Relaxed surfaces of OsSi (P213)

Miller indices refer to the conventional cell with roughly a = 4.7 Å. A slab's termination, or an adsorbate's site, needn't be the most stable one. Unless it was free, the lattice is the bulk crystal's, which may come from another functional.

A (110) slab (16 Os and 16 Si atoms), relaxed in r2SCAN:
32
Lattice="4.7578 0 0 0 6.7285 0 0 0 27.3061" pbc="T T F"
Si 1.866 6.64 7.251
Si 2.844 2.571 7.826
Os 4.194 0.593 7.871
Os 0.532 3.055 8.645
Os 2.867 4.82 8.663
Si 0.437 5.403 9.102
Os 1.802 0.664 9.555
Si 4.322 1.415 10.066
Si 1.995 3.29 10.495
Os 4.229 4.144 11.091
Si 2.794 6.018 11.18
Os 2.977 1.638 12.005
Os 0.587 6.681 12.028
Si 0.43 2.254 12.788
Os 1.83 4.172 12.78
Si 4.363 4.985 13.373
Si 1.984 0.061 13.933
Os 4.208 0.874 14.527
Si 2.809 2.793 14.518
Os 0.598 3.408 15.301
Os 2.966 5.094 15.278
Si 0.415 5.757 16.126
Os 1.85 0.903 16.215
Si 4.374 1.756 16.811
Si 1.943 3.632 17.241
Os 4.181 4.383 17.751
Si 2.815 6.372 18.204
Os 0.488 0.226 18.644
Os 2.911 1.991 18.661
Os 1.815 4.453 19.435
Si 0.465 2.475 19.48
Si 4.245 5.135 20.055

A (100) slab (12 Os and 12 Si atoms), relaxed in r2SCAN:
24
Lattice="4.7578 0 0 0 4.7578 0 0 0 27.4773" pbc="T T F"
Si 1.905 1.971 7.467
Os 4.306 2.801 7.534
Si 4.286 0.443 8.031
Os 1.821 4.295 8.391
Os 2.919 1.79 9.715
Si 0.452 2.787 9.737
Si 2.766 4.316 10.593
Os 0.581 0.602 10.795
Os 4.185 2.983 11.974
Si 1.965 1.982 12.132
Si 4.348 0.416 12.973
Os 1.794 4.166 13.153
Os 2.964 1.787 14.324
Si 0.41 2.795 14.505
Si 2.793 4.361 15.345
Os 0.572 0.604 15.503
Os 4.177 2.98 16.682
Si 1.991 1.937 16.884
Si 4.306 0.408 17.74
Os 1.839 4.169 17.762
Os 2.937 1.916 19.086
Si 0.472 2.822 19.446
Os 0.452 0.422 19.944
Si 2.853 4.35 20.01

A (201) slab (20 Os and 20 Si atoms), relaxed in r2SCAN:
40
Lattice="4.7578 0 0 0 10.6387 0 0 0 23.5908" pbc="T T F"
Si 2.871 3.689 7.274
Os 1.792 8.921 7.42
Si 1.915 0.763 7.474
Si 4.267 9.839 7.467
Os 2.894 6.118 7.583
Si 0.473 6.862 7.694
Os 4.143 1.732 7.87
Os 0.515 4.379 7.868
Si 2.781 7.887 9.344
Os 1.8 2.29 9.432
Os 2.935 10.318 9.493
Si 1.971 5.145 9.594
Si 4.348 3.254 9.713
Os 4.261 6.078 9.943
Si 0.395 0.49 9.983
Os 0.592 8.743 9.995
Si 2.792 1.549 11.5
Os 2.975 3.978 11.492
Os 1.855 6.629 11.503
Si 4.375 7.594 11.827
Si 1.996 9.428 11.763
Os 0.596 2.406 12.099
Si 0.413 4.834 12.091
Os 4.234 10.393 12.088
Os 1.882 0.305 13.648
Si 2.774 5.894 13.608
Os 2.971 8.279 13.596
Si 1.969 3.129 13.878
Si 4.35 1.238 13.997
Os 0.556 6.704 14.098
Os 4.179 4.094 14.159
Si 0.402 9.135 14.247
Os 2.894 2.004 15.723
Os 1.764 4.651 15.721
Si 2.851 10.16 15.897
Os 0.516 0.265 16.008
Si 4.294 5.62 16.117
Si 1.888 7.183 16.124
Os 4.171 8.101 16.171
Si 0.492 2.694 16.317

A (111) slab (16 Os and 16 Si atoms), relaxed in r2SCAN with the first 14 atoms held:
32
Lattice="6.7285 0 0 3.3643 5.8271 0 0 0 24.9945" pbc="T T F"
Si 3.94 0.332 10.504
Si 1.682 2.249 10.504
Si 4.471 3.246 10.504
Os 1.682 0.011 11.295
Os 5.878 1.451 11.295
Os 2.533 4.365 11.295
Si 6.729 3.885 12.311
Os 3.364 1.942 12.684
Si 5.046 0.307 13.251
Si 1.107 1.303 13.251
Si 3.94 4.217 13.251
Os 5.897 2.423 14.042
Os 8.411 3.896 14.042
Os 5.878 5.336 14.042
Os 0 0 7.381
Si 7.314 2.181 7.809
Si 4.961 4.23 7.809
Si 7.911 5.243 7.809
Os 2.631 0.533 8.55
Os 4.952 2.012 8.55
Os 2.51 3.283 8.55
Si 0 0 9.605
Os 6.729 3.885 9.946
Si 3.364 1.942 15.003
Os 0 0 15.174
Si 7.321 2.278 16.254
Si 5.041 4.175 16.254
Si 7.823 5.201 16.254
Os 2.405 0.573 16.671
Os 5.03 1.796 16.671
Os 2.658 3.458 16.671
Si 0 0 17.562

A (210) slab (20 Os and 20 Si atoms), relaxed in r2SCAN:
40
Lattice="4.7578 0 0 0 10.6387 0 0 0 25.3828" pbc="T T F"
Si 2.864 1.482 7.559
Si 1.802 5.572 8.03
Os 0.421 1.895 8.239
Os 1.908 10.134 8.426
Os 4.173 6.076 8.823
Si 4.296 10.349 8.805
Os 2.875 3.499 8.904
Si 2.85 8.037 9.117
Si 0.435 3.858 9.585
Si 1.979 1.318 10.021
Os 0.636 8.314 10.267
Os 1.765 5.7 10.436
Os 4.195 1.913 10.876
Os 3.013 9.854 10.918
Si 4.297 6.276 11.133
Si 2.795 3.714 11.434
Si 0.461 10.158 11.813
Si 1.995 7.663 12.09
Os 1.822 1.371 12.449
Os 0.615 4.004 12.404
Os 4.201 8.204 12.934
Os 2.994 5.571 12.979
Si 4.374 1.912 13.293
Si 2.84 10.055 13.57
Si 0.416 5.861 13.949
Si 1.919 3.299 14.25
Os 1.816 7.662 14.507
Os 0.634 10.36 14.465
Os 4.144 3.874 14.947
Os 3.015 1.26 15.115
Si 4.358 8.257 15.362
Si 2.814 5.717 15.798
Si 0.471 1.538 16.266
Os 0.496 6.076 16.479
Os 1.795 3.499 16.559
Si 1.917 9.864 16.578
Os 4.286 10.08 16.957
Os 2.8 7.68 17.144
Si 4.181 4.003 17.353
Si 0.486 8.092 17.824

A (221) slab (28 Os and 28 Si atoms), relaxed in r2SCAN with the first 21 atoms held:
56
Lattice="6.7285 0 0 3.3643 10.0928 0 0 0 25.1454" pbc="T T F"
Os 2.514 1.676 10.819
Si 3.364 4.294 11.134
Os 5.046 0.29 11.211
Si 7.835 7.673 11.155
Si 5.046 6.714 11.426
Os 5.897 8.965 11.612
Si 7.304 4.869 11.948
Os 6.729 2.526 12.021
Os 2.514 6.162 12.405
Si 4.471 2.066 12.741
Si 3.364 8.78 12.72
Os 5.046 4.775 12.797
Si 1.682 1.107 13.012
Os 2.533 3.358 13.198
Si 7.304 9.355 13.534
Os 6.729 7.012 13.607
Os 5.878 0.554 13.991
Si 6.729 3.172 14.306
Si 4.471 6.552 14.327
Os 5.046 9.261 14.383
Si 8.411 5.592 14.598
Si 3.963 1.679 7.34
Os 6.707 9.519 7.361
Os 6.043 2.755 7.929
Si 6.614 5.218 7.896
Si 4.525 8.951 8.021
Os 1.558 1.328 8.289
Si 8.264 7.957 8.251
Os 5.909 0.047 8.44
Si 3.931 5.907 8.739
Os 3.458 3.605 8.872
Os 5.806 7.225 9.109
Si 1.177 3.419 9.377
Os 8.384 5.965 9.507
Si 6.715 9.893 9.579
Si 5.088 2.276 9.972
Os 5.91 4.54 10.105
Si 0.605 0.347 10.39
Os 3.366 8.129 10.441
Os 9.307 7.862 14.813
Os 3.338 1.35 15.013
Si 3.923 3.775 15.193
Os 5.942 5.052 15.481
Si 6.642 7.695 15.793
Os 1.679 3.539 16.016
Si 1.017 1.037 16.085
Os 5.694 2.34 16.343
Si 5.001 0.064 16.409
Os 3.397 5.865 16.603
Os 5.915 9.558 17.036
Si 3.954 8.219 17.242
Si 3.308 1.909 17.337
Os 8.324 8.016 17.357
Si 7.897 5.472 17.462
Si 5.116 4.395 17.629
Os 5.896 6.715 17.728
